Relaxed structures from a DFT study of Al on Ga's site in InGaZnO4 (P2/m)

They can include metastable forms and reference structures, such as a clean host or a free molecule. Learned potentials proposed many of the starting structures, and made any amorphous part.

A periodic cell (1 Al, 23 Ga, 24 In, 96 O and 24 Zn atoms), relaxed in HSE06:
168
Lattice="-9.4983 3.2922 -8.6329 -2.0037 -9.8765 8.6329 -7.7547 6.5843 8.6329" pbc="T T T"
O -11.45 4.94 -5.448
O -8.599 3.293 -5.331
In -10.505 0.007 -4.347
In -7.626 1.646 -4.32
In -10.505 3.284 -4.348
O -6.648 0.001 -3.31
O -12.397 3.283 -3.329
O -9.556 -1.641 -3.198
O -9.56 1.646 -3.207
Ga -9.555 -1.643 -1.252
Zn -12.443 0.001 -1.338
Zn -6.691 -0.001 -1.32
Ga -9.555 1.645 -1.257
Zn -12.444 3.288 -1.338
Zn -6.693 3.292 -1.324
Ga -9.554 4.936 -1.254
Zn -12.444 6.582 -1.322
Ga -3.8 1.643 -1.236
Ga -15.305 8.23 -1.24
O -10.462 -3.29 -1.047
O -10.465 0.002 -1.048
O -4.707 -0.01 -1.03
O -10.465 3.29 -1.046
O -7.715 -1.645 -0.934
O -13.46 1.644 -0.932
O -7.715 1.645 -0.938
O -13.462 4.933 -0.933
O -9.549 -4.942 0.928
O -9.545 -1.645 0.929
O -9.542 1.644 0.93
O -3.793 1.646 0.924
O -15.298 4.943 0.93
O -9.544 4.937 0.931
O -15.297 8.23 0.927
O -12.544 -3.302 1.039
O -6.79 -3.289 1.041
O -3.733 -1.646 0.969
O -12.544 -0.003 1.046
O -6.788 -0.001 1.039
O -12.545 3.291 1.046
O -6.792 3.291 1.039
O -12.545 6.583 1.042
O -1.078 -0.05 1.069
Ga -7.703 -4.937 1.244
Ga -13.451 -1.651 1.245
Ga -7.703 -1.645 1.244
Al -1.952 -1.646 1.234
Ga -13.452 1.644 1.246
Ga -7.701 1.644 1.244
Ga -13.455 4.937 1.247
Zn -10.583 -6.59 1.312
Zn -10.563 -3.291 1.322
Zn -4.799 -3.278 1.316
Zn -10.564 0.001 1.323
Zn -4.798 -0.014 1.316
Zn -10.564 3.289 1.318
Zn -16.334 6.59 1.314
O -1.953 -1.646 3.127
O -7.703 -4.938 3.189
O -13.452 -1.648 3.192
O -7.704 -1.644 3.19
O -13.451 1.646 3.195
O -7.702 1.647 3.192
O -13.45 4.938 3.195
O -7.698 4.939 3.187
O -13.451 8.229 3.192
O -10.605 -3.29 3.311
O -4.858 -3.297 3.305
O -10.606 0.002 3.315
O -4.859 0.005 3.306
O -16.354 3.29 3.315
O -10.607 3.29 3.311
O -4.854 3.293 3.312
O -16.352 6.583 3.305
O -10.607 6.586 3.31
In -6.754 -6.585 4.319
In -9.631 -4.939 4.313
In -3.879 -4.938 4.315
In -12.505 -3.295 4.316
In -6.754 -3.291 4.315
In -15.379 -1.647 4.319
In -9.629 -1.645 4.317
In -3.872 -1.646 4.282
In -12.504 0 4.32
In -6.753 0 4.318
In -15.379 1.646 4.32
In -9.629 1.647 4.317
In -3.878 1.645 4.314
In -12.503 3.292 4.32
In -6.753 3.292 4.316
In -15.381 4.939 4.319
In -9.627 4.938 4.301
In -12.503 6.583 4.32
O -8.655 -6.585 5.318
O -2.903 -6.585 5.322
O -14.405 -3.296 5.321
O -8.654 -3.292 5.32
O -2.899 -3.284 5.304
O -14.404 -0.001 5.323
O -8.654 0.003 5.324
O -14.401 3.293 5.326
O -8.655 3.298 5.321
O -5.804 -8.234 5.449
O -11.56 -4.945 5.434
O -5.805 -4.938 5.44
O -11.557 -1.647 5.443
O -5.8 -1.646 5.435
O -17.308 1.643 5.445
O -5.806 1.648 5.443
O -11.554 1.649 5.451
O -11.542 4.938 5.45
Zn -2.945 -6.588 7.313
Zn -8.695 -3.29 7.309
Zn -14.446 -0.001 7.313
Zn -8.694 0.005 7.314
Zn -14.446 3.294 7.315
Zn -8.697 3.303 7.305
Zn -8.698 6.573 7.305
Ga -5.804 -4.938 7.388
Ga -11.556 -1.646 7.39
Ga -5.802 -1.647 7.38
Ga -17.309 1.646 7.392
Ga -11.554 1.649 7.399
Ga -5.806 1.645 7.39
Ga -11.542 4.938 7.394
O -6.715 -6.586 7.586
O -12.466 -3.294 7.588
O -6.714 -3.291 7.587
O -18.225 0 7.597
O -12.465 0.001 7.59
O -6.713 -0.002 7.587
O -12.461 3.302 7.606
O -6.722 3.291 7.597
O -3.957 -8.243 7.709
O -9.717 -4.937 7.701
O -3.961 -4.938 7.698
O -15.466 -1.648 7.702
O -9.714 -1.642 7.704
O -15.466 1.646 7.705
O -9.708 1.659 7.712
O -9.709 4.938 7.764
O -5.794 -4.939 9.56
O -11.547 -1.645 9.562
O -5.795 -1.646 9.564
O -11.547 1.646 9.559
O -8.795 -3.289 9.674
O -14.548 -0.001 9.676
O -8.795 0.01 9.675
O -8.832 3.343 9.704
Ga -3.952 -8.25 9.872
Ga -9.705 -4.937 9.871
Ga -15.459 -1.647 9.879
Ga -9.704 -1.64 9.877
Ga -9.703 1.666 9.874
Zn -6.814 -6.586 9.956
Zn -12.567 -3.293 9.952
Zn -6.813 -3.292 9.956
Zn -12.566 0.001 9.957
Zn -6.814 0 9.958
O -9.704 -1.645 11.824
O -9.706 1.643 11.82
O -6.856 -3.293 11.946
O -12.61 -0.002 11.946
In -8.756 -3.292 12.949
In -11.633 -1.646 12.95
In -8.757 0.001 12.951
O -10.659 -3.298 13.953
O -7.812 -4.939 14.079

A periodic cell (1 Al, 23 Ga, 24 In, 96 O and 24 Zn atoms), relaxed in DD-r2SCAN (24.7% exact exchange):
168
Lattice="-9.4467 3.2725 -8.5453 -1.9887 -9.8174 8.5453 -7.7065 6.545 8.5453" pbc="T T T"
O -11.385 4.911 -5.394
O -8.551 3.273 -5.278
In -10.446 0.007 -4.3
In -7.583 1.636 -4.275
In -10.446 3.265 -4.301
O -6.61 0.001 -3.272
O -12.327 3.264 -3.289
O -9.503 -1.631 -3.161
O -9.506 1.636 -3.169
Zn -12.37 0.001 -1.313
Zn -6.651 -0.001 -1.297
Zn -12.371 3.269 -1.313
Zn -6.652 3.272 -1.301
Zn -12.371 6.543 -1.299
Ga -9.502 -1.633 -1.231
Ga -9.502 1.636 -1.236
Ga -3.78 1.633 -1.216
Ga -9.501 4.906 -1.233
Ga -15.219 8.181 -1.22
O -10.402 -3.271 -1.031
O -10.405 0.002 -1.031
O -4.679 -0.01 -1.015
O -10.404 3.271 -1.029
O -7.672 -1.635 -0.923
O -13.384 1.635 -0.921
O -7.671 1.636 -0.928
O -13.386 4.904 -0.923
O -9.491 -4.912 0.921
O -9.488 -1.635 0.922
O -9.485 1.635 0.922
O -3.769 1.636 0.918
O -15.208 4.913 0.922
O -9.487 4.908 0.924
O -15.206 8.181 0.92
O -12.472 -3.282 1.026
O -6.75 -3.27 1.028
O -3.712 -1.636 0.959
O -12.471 -0.003 1.033
O -6.748 -0.001 1.026
O -12.473 3.272 1.033
O -6.752 3.272 1.026
O -12.472 6.544 1.029
O -1.07 -0.048 1.056
Ga -7.656 -4.908 1.227
Ga -13.371 -1.641 1.228
Ga -7.656 -1.635 1.226
Al -1.939 -1.636 1.218
Ga -13.372 1.634 1.228
Ga -7.654 1.635 1.226
Ga -13.375 4.908 1.229
Zn -10.523 -6.55 1.293
Zn -10.503 -3.272 1.302
Zn -4.773 -3.259 1.296
Zn -10.504 0.001 1.302
Zn -4.773 -0.013 1.297
Zn -10.504 3.27 1.297
Zn -16.24 6.55 1.295
O -1.939 -1.636 3.098
O -7.656 -4.908 3.156
O -13.372 -1.638 3.158
O -7.657 -1.634 3.157
O -13.371 1.636 3.16
O -7.655 1.638 3.157
O -13.371 4.909 3.161
O -7.652 4.909 3.153
O -13.372 8.18 3.158
O -10.543 -3.271 3.275
O -4.829 -3.277 3.27
O -10.543 0.002 3.278
O -4.829 0.005 3.271
O -16.258 3.271 3.279
O -10.544 3.271 3.274
O -4.825 3.274 3.276
O -16.256 6.543 3.269
O -10.544 6.547 3.274
In -3.848 -1.636 4.242
In -6.713 -6.545 4.276
In -9.573 -4.909 4.271
In -3.854 -4.909 4.273
In -12.431 -3.275 4.274
In -6.713 -3.272 4.273
In -15.289 -1.637 4.276
In -9.572 -1.635 4.275
In -12.43 0 4.277
In -6.713 0 4.276
In -15.288 1.636 4.277
In -9.572 1.637 4.274
In -3.854 1.636 4.272
In -12.429 3.273 4.277
In -6.713 3.273 4.273
In -15.29 4.909 4.277
In -9.57 4.909 4.258
In -12.429 6.544 4.277
O -8.603 -6.545 5.27
O -2.885 -6.546 5.273
O -14.319 -3.275 5.272
O -8.602 -3.272 5.271
O -2.88 -3.265 5.256
O -14.318 -0.001 5.274
O -8.602 0.003 5.275
O -14.316 3.273 5.276
O -8.603 3.279 5.271
O -5.769 -8.185 5.398
O -11.491 -4.915 5.384
O -5.77 -4.909 5.39
O -11.488 -1.637 5.392
O -5.765 -1.636 5.384
O -17.207 1.634 5.394
O -11.486 1.64 5.399
O -5.771 1.639 5.392
O -11.474 4.908 5.398
Zn -2.924 -6.549 7.248
Zn -8.64 -3.27 7.245
Zn -14.358 0 7.248
Zn -8.64 0.006 7.249
Zn -8.643 3.283 7.24
Zn -8.643 6.534 7.24
Ga -5.769 -4.909 7.321
Ga -11.488 -1.636 7.322
Ga -5.768 -1.637 7.314
Ga -17.208 1.637 7.324
Ga -11.486 1.639 7.33
Ga -5.772 1.636 7.323
Zn -14.357 3.275 7.25
Ga -11.474 4.909 7.326
O -6.672 -6.546 7.515
O -12.39 -3.274 7.516
O -6.672 -3.272 7.515
O -18.116 0 7.525
O -12.39 0.002 7.517
O -6.671 -0.002 7.515
O -12.386 3.282 7.532
O -6.681 3.272 7.524
O -3.933 -8.194 7.632
O -9.659 -4.908 7.623
O -3.937 -4.909 7.621
O -15.376 -1.637 7.624
O -9.656 -1.632 7.626
O -15.375 1.637 7.627
O -9.65 1.649 7.634
O -9.651 4.908 7.683
O -5.756 -4.91 9.465
O -11.475 -1.635 9.467
O -5.756 -1.636 9.469
O -11.475 1.636 9.465
O -8.74 -3.269 9.574
O -14.46 -0.001 9.575
O -8.74 0.01 9.575
O -8.776 3.321 9.603
Ga -3.924 -8.2 9.768
Zn -6.773 -6.546 9.848
Ga -9.643 -4.908 9.766
Zn -12.492 -3.272 9.844
Zn -6.772 -3.272 9.848
Ga -15.364 -1.637 9.774
Ga -9.642 -1.63 9.772
Zn -12.491 0.002 9.85
Zn -6.772 0 9.85
Ga -9.641 1.655 9.77
O -9.643 -1.635 11.702
O -9.645 1.633 11.699
O -6.812 -3.273 11.823
O -12.532 -0.002 11.823
In -8.7 -3.272 12.818
In -11.56 -1.637 12.82
In -8.701 0.001 12.821
O -10.592 -3.278 13.816
O -7.762 -4.909 13.94

A periodic cell (1 Al, 23 Ga, 24 In, 96 O and 24 Zn atoms), relaxed in r2SCAN:
168
Lattice="-9.5138 3.2959 -8.5977 -2.0024 -9.8877 8.5977 -7.7605 6.5918 8.5977" pbc="T T T"
O -11.466 4.946 -5.429
O -8.612 3.296 -5.317
In -10.52 0.007 -4.326
In -7.637 1.648 -4.301
In -10.52 3.288 -4.326
O -6.657 0.001 -3.285
O -12.415 3.288 -3.301
O -9.569 -1.642 -3.177
O -9.573 1.648 -3.184
Zn -12.458 0 -1.318
Zn -6.698 -0.002 -1.303
Zn -12.459 3.293 -1.318
Zn -6.699 3.295 -1.306
Zn -12.459 6.59 -1.304
Ga -9.57 -1.645 -1.235
Ga -9.57 1.647 -1.239
Ga -3.807 1.644 -1.22
Ga -9.57 4.942 -1.236
Ga -15.329 8.24 -1.223
O -10.481 -3.294 -1.032
O -10.484 0.002 -1.032
O -4.718 -0.011 -1.016
O -10.484 3.294 -1.03
O -7.723 -1.647 -0.926
O -13.475 1.646 -0.924
O -7.722 1.647 -0.93
O -13.479 4.94 -0.925
O -9.561 -4.948 0.924
O -9.558 -1.647 0.925
O -9.555 1.646 0.925
O -3.798 1.647 0.921
O -15.319 4.949 0.925
O -9.557 4.943 0.926
O -15.318 8.24 0.923
O -12.554 -3.306 1.027
O -6.792 -3.293 1.029
O -3.736 -1.647 0.963
O -12.553 -0.003 1.034
O -6.789 -0.001 1.027
O -12.556 3.296 1.033
O -6.793 3.295 1.027
O -12.555 6.591 1.029
O -1.075 -0.052 1.061
Ga -7.709 -4.943 1.23
Ga -13.464 -1.653 1.231
Ga -7.709 -1.647 1.23
Al -1.951 -1.648 1.224
Ga -13.465 1.646 1.231
Ga -7.706 1.646 1.229
Ga -13.469 4.943 1.232
Zn -10.598 -6.596 1.298
Zn -10.577 -3.295 1.307
Zn -4.806 -3.28 1.301
Zn -10.577 0.001 1.307
Zn -4.805 -0.016 1.302
Zn -10.578 3.293 1.301
Zn -16.356 6.597 1.299
O -1.954 -1.648 3.113
O -7.711 -4.943 3.172
O -13.467 -1.65 3.174
O -7.712 -1.645 3.173
O -13.466 1.648 3.177
O -7.71 1.649 3.173
O -13.466 4.944 3.177
O -7.706 4.945 3.168
O -13.467 8.239 3.174
O -10.617 -3.294 3.289
O -4.862 -3.3 3.283
O -10.617 0.002 3.291
O -4.863 0.005 3.284
O -16.373 3.294 3.292
O -10.618 3.294 3.286
O -4.858 3.297 3.289
O -16.37 6.59 3.282
O -10.619 6.594 3.286
In -6.76 -6.592 4.303
In -9.641 -4.944 4.297
In -3.881 -4.944 4.299
In -12.518 -3.298 4.3
In -6.76 -3.295 4.299
In -15.396 -1.649 4.303
In -9.639 -1.647 4.301
In -3.875 -1.648 4.269
In -12.518 0 4.303
In -6.76 0 4.302
In -15.396 1.648 4.303
In -9.639 1.649 4.3
In -3.881 1.647 4.299
In -12.516 3.296 4.303
In -6.76 3.297 4.298
In -15.398 4.945 4.303
In -9.638 4.944 4.282
In -12.517 6.591 4.303
O -8.664 -6.592 5.309
O -2.905 -6.593 5.313
O -14.421 -3.299 5.312
O -8.662 -3.296 5.311
O -2.901 -3.289 5.296
O -14.419 -0.001 5.314
O -8.663 0.003 5.314
O -14.417 3.296 5.316
O -8.664 3.303 5.308
O -5.808 -8.244 5.434
O -11.572 -4.951 5.421
O -5.81 -4.944 5.426
O -11.568 -1.649 5.428
O -5.805 -1.648 5.421
O -17.327 1.645 5.43
O -11.566 1.652 5.435
O -5.811 1.651 5.428
O -11.554 4.943 5.434
Zn -2.945 -6.597 7.296
Zn -8.701 -3.293 7.292
Zn -14.46 0 7.296
Zn -8.701 0.007 7.297
Zn -14.459 3.298 7.298
Zn -8.705 3.308 7.285
Zn -8.705 6.579 7.284
Ga -5.811 -4.944 7.369
Ga -11.57 -1.647 7.371
Ga -5.809 -1.649 7.363
Ga -17.331 1.648 7.373
Ga -5.814 1.648 7.371
Ga -11.568 1.652 7.379
Ga -11.555 4.944 7.375
O -6.724 -6.594 7.566
O -12.483 -3.297 7.568
O -6.724 -3.295 7.567
O -18.251 0 7.577
O -12.482 0.003 7.569
O -6.724 -0.002 7.567
O -12.478 3.307 7.584
O -6.734 3.295 7.576
O -3.956 -8.254 7.681
O -9.723 -4.943 7.673
O -3.961 -4.944 7.671
O -15.482 -1.648 7.674
O -9.721 -1.643 7.676
O -15.481 1.649 7.677
O -9.714 1.663 7.683
O -9.715 4.944 7.735
O -5.799 -4.945 9.521
O -11.558 -1.647 9.523
O -5.8 -1.648 9.524
O -11.558 1.649 9.521
O -8.796 -3.292 9.626
O -14.556 -0.001 9.628
O -8.796 0.011 9.628
O -8.835 3.348 9.66
Ga -3.949 -8.26 9.825
Ga -9.709 -4.943 9.822
Ga -15.472 -1.648 9.83
Ga -9.708 -1.641 9.827
Ga -9.707 1.668 9.826
Zn -6.819 -6.594 9.905
Zn -12.58 -3.296 9.9
Zn -6.818 -3.296 9.905
Zn -12.578 0.003 9.907
Zn -6.819 0 9.907
O -9.711 -1.646 11.771
O -9.713 1.645 11.768
O -6.859 -3.297 11.888
O -12.62 -0.002 11.888
In -8.761 -3.296 12.896
In -11.641 -1.648 12.897
In -8.762 0.002 12.9
O -10.666 -3.302 13.905
O -7.816 -4.944 14.029

The perfect supercell (48 Ga, 48 In, 192 O and 48 Zn atoms), relaxed in r2SCAN:
336
Lattice="17.2743 0 0 -1.7533 0 -17.1954 -7.7605 13.1835 8.5977" pbc="T T T"
O 2.969 0 -16.165
O 8.727 0 -16.165
O 14.485 0 -16.165
Ga 2.056 1.648 -15.966
Ga 7.814 1.648 -15.966
Ga 13.572 1.648 -15.966
Zn -0.813 0 -15.889
Zn 4.945 0 -15.889
Zn 10.703 0 -15.889
O 2.054 1.648 -14.024
O 7.812 1.648 -14.024
O 13.57 1.648 -14.024
O -0.853 0 -13.907
O 4.905 0 -13.907
O 10.663 0 -13.907
O -0.853 3.296 -13.907
O 4.905 3.296 -13.907
O 10.663 3.296 -13.907
In 3.003 0 -12.896
In 8.761 0 -12.896
In 14.519 0 -12.896
In 0.124 1.648 -12.896
In 5.882 1.648 -12.896
In 11.64 1.648 -12.896
In -2.755 3.296 -12.896
In 3.003 3.296 -12.896
In 8.761 3.296 -12.896
In 0.124 4.944 -12.896
In 5.882 4.944 -12.896
In 11.64 4.944 -12.896
O 1.101 0 -11.886
O 6.859 0 -11.886
O 12.617 0 -11.886
O 1.101 3.296 -11.886
O 6.859 3.296 -11.886
O 12.617 3.296 -11.886
O -4.657 6.592 -11.886
O 1.101 6.592 -11.886
O 6.859 6.592 -11.886
O -1.805 1.648 -11.769
O 3.953 1.648 -11.769
O 9.711 1.648 -11.769
O -1.805 4.944 -11.769
O 3.953 4.944 -11.769
O 9.711 4.944 -11.769
O -1.805 8.24 -11.769
O 3.953 8.24 -11.769
O 9.711 8.24 -11.769
Zn 1.061 0 -9.904
Zn 6.819 0 -9.904
Zn 12.577 0 -9.904
Zn 1.061 3.296 -9.904
Zn 6.819 3.296 -9.904
Zn 12.577 3.296 -9.904
Zn -4.697 6.592 -9.904
Zn 1.061 6.592 -9.904
Zn 6.819 6.592 -9.904
Zn -4.697 9.888 -9.904
Zn 1.061 9.888 -9.904
Zn 6.819 9.888 -9.904
Ga -1.807 1.648 -9.827
Ga 3.951 1.648 -9.827
Ga 9.709 1.648 -9.827
Ga -1.807 4.944 -9.827
Ga 3.951 4.944 -9.827
Ga 9.709 4.944 -9.827
Ga -1.807 8.24 -9.827
Ga 3.951 8.24 -9.827
Ga 9.709 8.24 -9.827
O 3.037 0 -9.628
O 8.795 0 -9.628
O 14.553 0 -9.628
O -2.721 3.296 -9.628
O 3.037 3.296 -9.628
O 8.795 3.296 -9.628
O -2.721 6.592 -9.628
O 3.037 6.592 -9.628
O 8.795 6.592 -9.628
O -2.721 9.888 -9.628
O 3.037 9.888 -9.628
O 8.795 9.888 -9.628
O 0.041 1.648 -9.522
O 5.799 1.648 -9.522
O 11.557 1.648 -9.522
O 0.041 4.944 -9.522
O 5.799 4.944 -9.522
O 11.557 4.944 -9.522
O -5.717 8.24 -9.522
O 0.041 8.24 -9.522
O 5.799 8.24 -9.522
O -5.717 11.536 -9.522
O 0.041 11.536 -9.522
O 5.799 11.536 -9.522
O -1.796 1.648 -7.673
O 3.963 1.648 -7.673
O 9.721 1.648 -7.673
O -1.795 4.944 -7.673
O 3.963 4.944 -7.673
O 9.721 4.944 -7.673
O -1.796 8.24 -7.673
O 3.963 8.24 -7.673
O 9.721 8.24 -7.674
O -7.554 11.536 -7.673
O -1.796 11.536 -7.673
O 3.963 11.536 -7.673
O 0.967 0 -7.568
O 6.725 0 -7.568
O 12.483 0 -7.568
O 0.967 3.296 -7.568
O 6.725 3.296 -7.568
O 12.483 3.296 -7.568
O -4.792 6.592 -7.568
O 0.967 6.592 -7.568
O 6.725 6.592 -7.567
O -4.792 9.888 -7.568
O 0.967 9.888 -7.568
O 6.725 9.888 -7.568
Ga 0.053 1.648 -7.368
Ga 5.811 1.648 -7.368
Ga 11.569 1.648 -7.368
Ga 0.053 4.944 -7.368
Ga 5.811 4.944 -7.368
Ga 11.569 4.944 -7.368
Ga -5.705 8.24 -7.368
Ga 0.053 8.24 -7.368
Ga 5.811 8.24 -7.368
Ga -5.705 11.536 -7.368
Ga 0.053 11.536 -7.368
Ga 5.811 11.536 -7.368
Zn 2.943 0 -7.291
Zn 8.701 0 -7.291
Zn 14.459 0 -7.291
Zn -2.815 3.296 -7.291
Zn 2.943 3.296 -7.291
Zn 8.701 3.296 -7.291
Zn -2.815 6.592 -7.291
Zn 2.943 6.592 -7.291
Zn 8.701 6.592 -7.291
Zn -2.815 9.888 -7.291
Zn 2.943 9.888 -7.291
Zn 8.701 9.888 -7.291
O 0.051 1.648 -5.426
O 5.809 1.648 -5.426
O 11.567 1.648 -5.426
O 0.051 4.944 -5.426
O 5.809 4.944 -5.426
O 11.567 4.944 -5.426
O -5.707 8.24 -5.426
O 0.051 8.24 -5.426
O 5.809 8.24 -5.426
O -5.707 11.536 -5.426
O 0.051 11.536 -5.426
O 5.809 11.536 -5.426
O 2.903 0 -5.31
O 8.661 0 -5.31
O 14.419 0 -5.309
O 2.903 3.296 -5.309
O 8.661 3.296 -5.31
O 14.419 3.296 -5.31
O -2.856 6.592 -5.31
O 2.903 6.592 -5.31
O 8.661 6.592 -5.309
O -2.856 9.888 -5.31
O 2.903 9.888 -5.31
O 8.661 9.888 -5.309
In 1.001 0 -4.299
In 6.759 0 -4.299
In 12.517 0 -4.299
In 3.88 1.648 -4.299
In 9.638 1.648 -4.299
In 15.396 1.648 -4.299
In 1.001 3.296 -4.299
In 6.759 3.296 -4.299
In 12.517 3.296 -4.299
In -1.878 4.944 -4.299
In 3.88 4.944 -4.299
In 9.638 4.944 -4.299
In -4.757 6.592 -4.299
In 1.001 6.592 -4.299
In 6.759 6.592 -4.299
In -1.878 8.24 -4.299
In 3.88 8.24 -4.299
In 9.638 8.24 -4.299
In -4.757 9.888 -4.299
In 1.001 9.888 -4.299
In 6.759 9.888 -4.299
In -7.636 11.536 -4.299
In -1.878 11.536 -4.299
In 3.88 11.536 -4.299
O 4.857 0 -3.288
O 10.615 0 -3.288
O 16.373 0 -3.288
O -0.901 3.296 -3.288
O 4.857 3.296 -3.288
O 10.615 3.296 -3.288
O -0.901 6.592 -3.288
O 4.857 6.592 -3.288
O 10.615 6.592 -3.288
O -6.659 9.888 -3.288
O -0.901 9.888 -3.288
O 4.857 9.888 -3.288
O 1.95 1.648 -3.172
O 7.708 1.648 -3.172
O 13.466 1.648 -3.172
O 1.95 4.944 -3.172
O 7.708 4.944 -3.172
O 13.466 4.944 -3.172
O -3.808 8.24 -3.172
O 1.95 8.24 -3.172
O 7.708 8.24 -3.172
O -3.808 11.536 -3.172
O 1.95 11.536 -3.172
O 7.708 11.536 -3.172
Zn 4.817 0 -1.306
Zn 10.575 0 -1.306
Zn 16.333 0 -1.306
Zn -0.941 3.296 -1.306
Zn 4.817 3.296 -1.306
Zn 10.575 3.296 -1.306
Zn -0.941 6.592 -1.306
Zn 4.817 6.592 -1.306
Zn 10.575 6.592 -1.306
Zn -0.941 9.888 -1.306
Zn 4.817 9.888 -1.306
Zn 10.575 9.888 -1.306
Ga 1.948 1.648 -1.229
Ga 7.706 1.648 -1.229
Ga 13.464 1.648 -1.229
Ga 1.948 4.944 -1.229
Ga 7.706 4.944 -1.229
Ga 13.464 4.944 -1.229
Ga -3.81 8.24 -1.229
Ga 1.948 8.24 -1.229
Ga 7.706 8.24 -1.229
Ga -3.81 11.536 -1.229
Ga 1.948 11.536 -1.229
Ga 7.706 11.536 -1.229
O 1.035 0 -1.03
O 6.793 0 -1.03
O 12.551 0 -1.03
O 1.035 3.296 -1.03
O 6.793 3.296 -1.03
O 12.551 3.296 -1.03
O 1.035 6.592 -1.03
O 6.793 6.592 -1.03
O 12.551 6.592 -1.03
O -4.723 9.888 -1.03
O 1.035 9.888 -1.03
O 6.793 9.888 -1.03
O 3.797 1.648 -0.924
O 9.555 1.648 -0.924
O 15.313 1.648 -0.924
O -1.961 4.944 -0.924
O 3.797 4.944 -0.924
O 9.555 4.944 -0.924
O -1.961 8.24 -0.924
O 3.797 8.24 -0.924
O 9.555 8.24 -0.924
O -1.961 11.536 -0.924
O 3.797 11.536 -0.924
O 9.555 11.536 -0.924
O 1.96 1.648 0.924
O 7.718 1.648 0.924
O 13.476 1.648 0.924
O 1.96 4.944 0.924
O 7.718 4.944 0.924
O 13.476 4.944 0.924
O -3.798 8.24 0.924
O 1.96 8.24 0.924
O 7.718 8.24 0.924
O -3.798 11.536 0.924
O 1.96 11.536 0.924
O 7.718 11.536 0.924
O -1.036 3.296 1.03
O 4.722 3.296 1.03
O 10.48 3.296 1.03
O -1.036 6.592 1.03
O 4.722 6.592 1.03
O 10.48 6.592 1.03
O -1.036 9.888 1.03
O 4.722 9.888 1.03
O 10.48 9.888 1.03
Ga -1.949 4.944 1.229
Ga 3.809 4.944 1.229
Ga 9.567 4.944 1.229
Ga -1.949 8.24 1.229
Ga 3.809 8.24 1.229
Ga 9.567 8.24 1.229
Ga -1.949 11.536 1.229
Ga 3.809 11.536 1.229
Ga 9.567 11.536 1.229
Zn 0.94 3.296 1.307
Zn 6.699 3.296 1.307
Zn 12.457 3.296 1.307
Zn 0.94 6.592 1.307
Zn 6.699 6.592 1.307
Zn 12.457 6.592 1.307
Zn -4.818 9.888 1.307
Zn 0.94 9.888 1.307
Zn 6.699 9.888 1.307
O -1.951 4.944 3.172
O 3.807 4.944 3.172
O 9.565 4.944 3.172
O -1.951 8.24 3.172
O 3.807 8.24 3.172
O 9.565 8.24 3.172
O -1.951 11.536 3.172
O 3.807 11.536 3.172
O 9.565 11.536 3.172
O 0.9 6.592 3.288
O 6.658 6.592 3.288
O 12.416 6.592 3.288
O -4.858 9.888 3.288
O 0.9 9.888 3.288
O 6.658 9.888 3.288
In -1.002 6.592 4.299
In 4.756 6.592 4.299
In 10.514 6.592 4.299
In -3.881 8.24 4.299
In 1.877 8.24 4.299
In 7.635 8.24 4.299
In -1.002 9.888 4.299
In 4.756 9.888 4.299
In 10.514 9.888 4.299
In -3.881 11.536 4.299
In 1.877 11.536 4.299
In 7.635 11.536 4.299
O -2.904 9.888 5.31
O 2.855 9.888 5.31
O 8.613 9.888 5.31
O -5.81 11.536 5.426
O -0.052 11.536 5.426
O 5.706 11.536 5.426
Ga -5.812 11.536 7.369
Ga -0.054 11.536 7.368
Ga 5.704 11.536 7.369
